Relaxed structures from a DFT study of these cases:
- bulk tetragonal (P4mm) BaTiO3; stress-free
- bulk rock-salt TiN; stress-free
- a shorted capacitor of tetragonal (P4mm) BaTiO3 (001) between TiN(001) electrodes; 17 cation planes thick, ending in TiO2, rock-salt TiN strained to fit the film, abrupt single-domain model

They can include metastable forms, forms that only their symmetry keeps from distorting, and reference structures, such as a clean host or a free molecule. Many lattices were held, and may come from another functional. Learned potentials proposed many of the starting structures, and made any amorphous part.

A periodic stack of film and electrode (8 Ba, 10 N, 26 O and 19 Ti atoms), relaxed in r2SCAN+rVV10 with its third lattice vector free:
63
Lattice="3.9652 0 0 0 3.9652 0 0 0 45.2356" pbc="T T T"
O 1.983 0 1.933
O 0 1.983 1.933
Ti 1.983 1.983 2.06
O 1.983 1.983 3.914
Ba 0 0 4.025
O 1.983 0 5.984
O 0 1.983 5.984
Ti 1.983 1.983 6.11
O 1.983 1.983 7.961
Ba 0 0 8.064
O 1.983 0 10.025
O 0 1.983 10.025
Ti 1.983 1.983 10.146
O 1.983 1.983 12.001
Ba 0 0 12.1
O 1.983 0 14.064
O 0 1.983 14.064
Ti 1.983 1.983 14.18
O 1.983 1.983 16.042
Ba 0 0 16.135
O 1.983 0 18.103
O 0 1.983 18.103
Ti 1.983 1.983 18.212
O 1.983 1.983 20.084
Ba 0 0 20.165
O 1.983 0 22.133
O 0 1.983 22.133
Ti 1.983 1.983 22.225
O 1.983 1.983 24.118
Ba 0 0 24.177
O 1.983 0 26.161
O 0 1.983 26.161
Ti 1.983 1.983 26.22
O 1.983 1.983 28.139
Ba 0 0 28.178
O 1.983 0 30.186
O 0 1.983 30.186
Ti 1.983 1.983 30.177
Ti 1.983 0 32.201
Ti 0 1.983 32.201
N 1.983 1.983 32.26
N 0 0 32.425
Ti 1.983 1.983 34.311
N 1.983 0 34.493
N 0 1.983 34.493
Ti 0 0 34.573
N 0 0 36.667
Ti 1.983 0 36.68
Ti 0 1.983 36.68
N 1.983 1.983 36.662
Ti 0 0 38.761
N 1.983 0 38.854
N 0 1.983 38.854
Ti 1.983 1.983 38.973
N 0 0 40.898
Ti 1.983 0 41.084
Ti 0 1.983 41.084
N 1.983 1.983 41.099
O 1.983 0 43.113
O 0 1.983 43.113
Ti 1.983 1.983 43.247
O 1.983 1.983 45.117
Ba 0 0 45.224
